Relaxed crystal structures

KCa4(AsO4)3 (C2/c), relaxed in r2SCAN:
{"group": "C2/c", "cell": {"a": 13.048, "b": 13.808, "c": 7.11, "beta": 115.2}, "sites": [["K", "4e", 0, 0.9735, 0.25], ["Ca", "4b", 0, 0.5, 0], ["Ca", "4e", 0, 0.2625, 0.25], ["Ca", "8f", 0.2775, 0.6564, 0.3589], ["As", "4e", 0, 0.7102, 0.25], ["As", "8f", 0.237, 0.8901, 0.1356], ["O", "8f", 0.4569, 0.7195, 0.5367], ["O", "8f", 0.0896, 0.6284, 0.22], ["O", "8f", 0.3358, 0.6657, 0.0957], ["O", "8f", 0.1209, 0.4063, 0.3059], ["O", "8f", 0.2286, 0.8215, 0.3236], ["O", "8f", 0.3245, 0.4976, 0.3722]]}

K3Ca2Mo2O8(AsO4) (C2/c), relaxed in r2SCAN:
{"group": "C2/c", "cell": {"a": 13.706, "b": 14.278, "c": 7.454, "beta": 113.47}, "sites": [["K", "4e", 0, 0.9689, 0.25], ["K", "4b", 0, 0.5, 0], ["K", "4e", 0, 0.2694, 0.25], ["Ca", "8f", 0.2731, 0.6614, 0.3621], ["As", "4e", 0, 0.7275, 0.25], ["Mo", "8f", 0.2369, 0.8973, 0.1263], ["O", "8f", 0.4462, 0.7016, 0.5512], ["O", "8f", 0.092, 0.6572, 0.22], ["O", "8f", 0.3245, 0.6637, 0.0968], ["O", "8f", 0.1333, 0.4252, 0.3416], ["O", "8f", 0.2415, 0.8285, 0.3287], ["O", "8f", 0.334, 0.5032, 0.3849]]}

Rb3Ca2Mo2O8(AsO4) (C2/c), relaxed in r2SCAN:
{"group": "C2/c", "cell": {"a": 14.053, "b": 14.453, "c": 7.506, "beta": 113.35}, "sites": [["Rb", "4e", 0, 0.9853, 0.25], ["Rb", "4b", 0, 0.5, 0], ["Rb", "4e", 0, 0.2673, 0.25], ["Ca", "8f", 0.2697, 0.6625, 0.3607], ["As", "4e", 0, 0.7364, 0.25], ["Mo", "8f", 0.2405, 0.8981, 0.1295], ["O", "8f", 0.4422, 0.6938, 0.5534], ["O", "8f", 0.0898, 0.6678, 0.2166], ["O", "8f", 0.3217, 0.6595, 0.0946], ["O", "8f", 0.1344, 0.4249, 0.3468], ["O", "8f", 0.2477, 0.8287, 0.3313], ["O", "8f", 0.3246, 0.504, 0.3741]]}

Rb3Ca2W2O8(AsO4) (C2/c), relaxed in r2SCAN:
{"group": "C2/c", "cell": {"a": 14.06, "b": 14.475, "c": 7.532, "beta": 113.26}, "sites": [["Rb", "4e", 0, 0.9837, 0.25], ["Rb", "4b", 0, 0.5, 0], ["Rb", "4e", 0, 0.2672, 0.25], ["Ca", "8f", 0.2705, 0.6627, 0.3627], ["As", "4e", 0, 0.7356, 0.25], ["W", "8f", 0.2403, 0.8977, 0.1285], ["O", "8f", 0.4432, 0.6946, 0.5539], ["O", "8f", 0.0905, 0.6673, 0.2191], ["O", "8f", 0.3212, 0.6602, 0.0966], ["O", "8f", 0.1333, 0.4246, 0.3455], ["O", "8f", 0.2466, 0.8284, 0.3305], ["O", "8f", 0.325, 0.5043, 0.3767]]}

Cs3Ca2Mo2O8(AsO4) (C2/c), relaxed in r2SCAN:
{"group": "C2/c", "cell": {"a": 14.502, "b": 14.709, "c": 7.616, "beta": 113.34}, "sites": [["Cs", "4e", 0, 0.9944, 0.25], ["Cs", "4b", 0, 0.5, 0], ["Cs", "4e", 0, 0.2635, 0.25], ["Ca", "8f", 0.2677, 0.6641, 0.362], ["As", "4e", 0, 0.742, 0.25], ["Mo", "8f", 0.2431, 0.8984, 0.1304], ["O", "8f", 0.4394, 0.6896, 0.5568], ["O", "8f", 0.0886, 0.6755, 0.2186], ["O", "8f", 0.3175, 0.6555, 0.0938], ["O", "8f", 0.136, 0.4216, 0.3496], ["O", "8f", 0.2493, 0.8288, 0.3286], ["O", "8f", 0.3146, 0.5049, 0.3687]]}

Cs2RbCa2Mo2O8(AsO4) (C2/c), relaxed in r2SCAN:
{"group": "C2/c", "cell": {"a": 14.353, "b": 14.595, "c": 7.582, "beta": 113.35}, "sites": [["Cs", "4e", 0, 0.9935, 0.25], ["Rb", "4b", 0, 0.5, 0], ["Cs", "4e", 0, 0.2634, 0.25], ["Ca", "8f", 0.2653, 0.6637, 0.3597], ["As", "4e", 0, 0.7394, 0.25], ["Mo", "8f", 0.2477, 0.9008, 0.1344], ["O", "8f", 0.4368, 0.6915, 0.5577], ["O", "8f", 0.0866, 0.6722, 0.2099], ["O", "8f", 0.3116, 0.6551, 0.0892], ["O", "8f", 0.1302, 0.4294, 0.3415], ["O", "8f", 0.2536, 0.83, 0.3319], ["O", "8f", 0.3155, 0.5056, 0.3682]]}

Cs2RbCa2VMo2O12 (C2/c), relaxed in r2SCAN:
{"group": "C2/c", "cell": {"a": 14.395, "b": 14.584, "c": 7.573, "beta": 113.23}, "sites": [["Cs", "4e", 0, 0.9904, 0.25], ["Rb", "4b", 0, 0.5, 0], ["Cs", "4e", 0, 0.2625, 0.25], ["Ca", "8f", 0.2651, 0.6631, 0.3579], ["V", "4e", 0, 0.7384, 0.25], ["Mo", "8f", 0.2479, 0.9005, 0.1358], ["O", "8f", 0.4361, 0.6918, 0.5558], ["O", "8f", 0.0871, 0.671, 0.2072], ["O", "8f", 0.3111, 0.6557, 0.0875], ["O", "8f", 0.1305, 0.4292, 0.3402], ["O", "8f", 0.2535, 0.8297, 0.3334], ["O", "8f", 0.3155, 0.5052, 0.3672]]}

Cs2RbCa2VMo2O12 (C2/c), relaxed in r2SCAN:
{"group": "C2/c", "cell": {"a": 17.645, "b": 10.597, "c": 10.192, "beta": 125.1}, "sites": [["Rb", "4d", 0.25, 0.25, 0.5], ["Cs", "8f", 0.8394, 0.0872, 0.7778], ["Ca", "8f", 0.0966, 0.2414, 0.0543], ["V", "4e", 0, 0.0481, 0.25], ["Mo", "8f", 0.3528, 0.0858, 0.2374], ["O", "8f", 0.1515, 0.4203, 0.2414], ["O", "8f", 0.4345, 0.4488, 0.0886], ["O", "8f", 0.2561, 0.1528, 0.2251], ["O", "8f", 0.3437, 0.1247, 0.0605], ["O", "8f", 0.4542, 0.1564, 0.4], ["O", "8f", 0.071, 0.1409, 0.226]]}

Rb3Ca2VMo2O12 (C2/c), relaxed in r2SCAN:
{"group": "C2/c", "cell": {"a": 17.43, "b": 10.363, "c": 10.219, "beta": 125.67}, "sites": [["Rb", "4d", 0.25, 0.25, 0.5], ["Rb", "8f", 0.844, 0.0819, 0.7915], ["Ca", "8f", 0.1005, 0.244, 0.0487], ["V", "4e", 0, 0.047, 0.25], ["Mo", "8f", 0.3474, 0.0874, 0.2275], ["O", "8f", 0.1548, 0.4202, 0.2398], ["O", "8f", 0.4217, 0.4478, 0.0915], ["O", "8f", 0.2575, 0.1623, 0.2335], ["O", "8f", 0.3255, 0.1159, 0.0383], ["O", "8f", 0.4548, 0.1622, 0.3753], ["O", "8f", 0.0612, 0.1399, 0.2009]]}

CsRb2Ca2VMo2O12 (C2/c), relaxed in r2SCAN:
{"group": "C2/c", "cell": {"a": 17.459, "b": 10.327, "c": 10.356, "beta": 125.19}, "sites": [["Cs", "4d", 0.25, 0.25, 0.5], ["Rb", "8f", 0.8417, 0.0785, 0.7903], ["Ca", "8f", 0.0984, 0.2436, 0.0428], ["V", "4e", 0, 0.0467, 0.25], ["Mo", "8f", 0.3485, 0.0893, 0.226], ["O", "8f", 0.1484, 0.4241, 0.2266], ["O", "8f", 0.4194, 0.4482, 0.0963], ["O", "8f", 0.2547, 0.1638, 0.2206], ["O", "8f", 0.3292, 0.1065, 0.04], ["O", "8f", 0.4516, 0.1733, 0.3668], ["O", "8f", 0.0567, 0.1394, 0.1916]]}

Rb3Ca2VW2O12 (C2/c), relaxed in r2SCAN:
{"group": "C2/c", "cell": {"a": 17.449, "b": 10.403, "c": 10.228, "beta": 125.81}, "sites": [["Rb", "4d", 0.25, 0.25, 0.5], ["Rb", "8f", 0.8449, 0.0821, 0.7934], ["Ca", "8f", 0.101, 0.2441, 0.0499], ["V", "4e", 0, 0.0458, 0.25], ["W", "8f", 0.3476, 0.0871, 0.2272], ["O", "8f", 0.1545, 0.4192, 0.2408], ["O", "8f", 0.4209, 0.4471, 0.0918], ["O", "8f", 0.2579, 0.1621, 0.2346], ["O", "8f", 0.3249, 0.1167, 0.0365], ["O", "8f", 0.4561, 0.1615, 0.3763], ["O", "8f", 0.0601, 0.1384, 0.1988]]}

Rb3Ca2VMo2O12 (C2/c), relaxed in r2SCAN:
{"group": "C2/c", "cell": {"a": 14.097, "b": 14.439, "c": 7.503, "beta": 113.15}, "sites": [["Rb", "4e", 0, 0.9827, 0.25], ["Rb", "4b", 0, 0.5, 0], ["Rb", "4e", 0, 0.2666, 0.25], ["Ca", "8f", 0.2702, 0.662, 0.36], ["V", "4e", 0, 0.7356, 0.25], ["Mo", "8f", 0.2408, 0.8978, 0.1305], ["O", "8f", 0.4417, 0.6938, 0.5514], ["O", "8f", 0.0909, 0.6666, 0.2165], ["O", "8f", 0.3208, 0.6604, 0.0927], ["O", "8f", 0.1344, 0.4247, 0.3458], ["O", "8f", 0.2477, 0.8285, 0.3324], ["O", "8f", 0.3246, 0.5035, 0.374]]}

Rb3Ca2VMo2O12 (Cc), relaxed in r2SCAN:
{"group": "Cc", "cell": {"a": 14.251, "b": 14.252, "c": 7.336, "beta": 112.31}, "sites": [["Rb", "4a", 0.0115, 1.0162, 0.2533], ["Rb", "4a", -0.0127, 0.5055, 0.0011], ["Rb", "4a", 0, 0.2727, 0.25], ["Ca", "4a", 0.2682, 0.6676, 0.3408], ["Ca", "4a", 0.7329, 0.6463, 0.1514], ["Mo", "4a", 0.0016, 0.7458, 0.2509], ["V", "4a", 0.2409, 0.895, 0.1339], ["Mo", "4a", 0.7579, 0.8983, 0.3554], ["O", "4a", 0.4418, 0.6817, 0.5429], ["O", "4a", 0.5587, 0.6817, 0.9594], ["O", "4a", 0.0895, 0.6715, 0.2041], ["O", "4a", 0.9133, 0.6716, 0.2951], ["O", "4a", 0.3284, 0.6575, 0.0813], ["O", "4a", 0.6812, 0.6652, 0.418], ["O", "4a", 0.1368, 0.4259, 0.3484], ["O", "4a", 0.8579, 0.4251, 0.1489], ["O", "4a", 0.2515, 0.8274, 0.3414], ["O", "4a", 0.7479, 0.8251, 0.1503], ["O", "4a", 0.3197, 0.5047, 0.3465], ["O", "4a", 0.6737, 0.4957, 0.1263]]}

Cs2RbCa2VMo2O12 (Cc), relaxed in r2SCAN:
{"group": "Cc", "cell": {"a": 14.537, "b": 14.415, "c": 7.448, "beta": 112.37}, "sites": [["Cs", "4a", 0.0115, 1.0145, 0.2533], ["Rb", "4a", -0.0121, 0.5063, 0.0051], ["Cs", "4a", -0.0001, 0.2714, 0.2507], ["Ca", "4a", 0.2672, 0.669, 0.3466], ["Ca", "4a", 0.737, 0.6468, 0.1525], ["Mo", "4a", 0.0031, 0.7453, 0.2531], ["V", "4a", 0.2471, 0.8974, 0.1388], ["Mo", "4a", 0.7537, 0.9013, 0.3549], ["O", "4a", 0.4398, 0.6826, 0.5512], ["O", "4a", 0.564, 0.683, 0.9565], ["O", "4a", 0.0893, 0.6737, 0.2024], ["O", "4a", 0.9171, 0.6723, 0.3003], ["O", "4a", 0.3178, 0.6541, 0.0797], ["O", "4a", 0.6912, 0.6603, 0.423], ["O", "4a", 0.1346, 0.4316, 0.3412], ["O", "4a", 0.8615, 0.4299, 0.1575], ["O", "4a", 0.2561, 0.8282, 0.3414], ["O", "4a", 0.7466, 0.8273, 0.1552], ["O", "4a", 0.316, 0.5061, 0.3514], ["O", "4a", 0.6811, 0.497, 0.1311]]}

Rb3Ca2VMo2O12 (C2), relaxed in r2SCAN:
{"group": "C2", "cell": {"a": 14.223, "b": 14.232, "c": 7.338, "beta": 112.24}, "sites": [["Rb", "2a", 0, 0.016, 0], ["Rb", "2b", 0, 0.9854, 0.5], ["Rb", "4c", 0.0051, 0.5014, 0.7579], ["Rb", "2a", 0, 0.2837, 0], ["Rb", "2b", 0, 0.7382, 0.5], ["Ca", "4c", 0.2687, 0.6639, 0.0956], ["Ca", "4c", 0.7323, 0.3508, 0.4021], ["Mo", "2a", 0, 0.7501, 0], ["Mo", "2b", 0, 0.2595, 0.5], ["V", "4c", 0.2416, 0.9034, 0.8869], ["Mo", "4c", 0.7594, 0.1106, 0.6108], ["O", "4c", 0.4434, 0.6864, 0.292], ["O", "4c", 0.5591, 0.3226, 0.208], ["O", "4c", 0.088, 0.6756, 0.9541], ["O", "4c", 0.911, 0.3336, 0.5432], ["O", "4c", 0.3258, 0.6693, 0.8338], ["O", "4c", 0.6781, 0.3464, 0.6671], ["O", "4c", 0.1418, 0.4321, 0.1055], ["O", "4c", 0.8627, 0.5807, 0.4047], ["O", "4c", 0.2527, 0.8323, 0.0904], ["O", "4c", 0.75, 0.1821, 0.4037], ["O", "4c", 0.321, 0.5063, 0.1086], ["O", "4c", 0.673, 0.5062, 0.386]]}
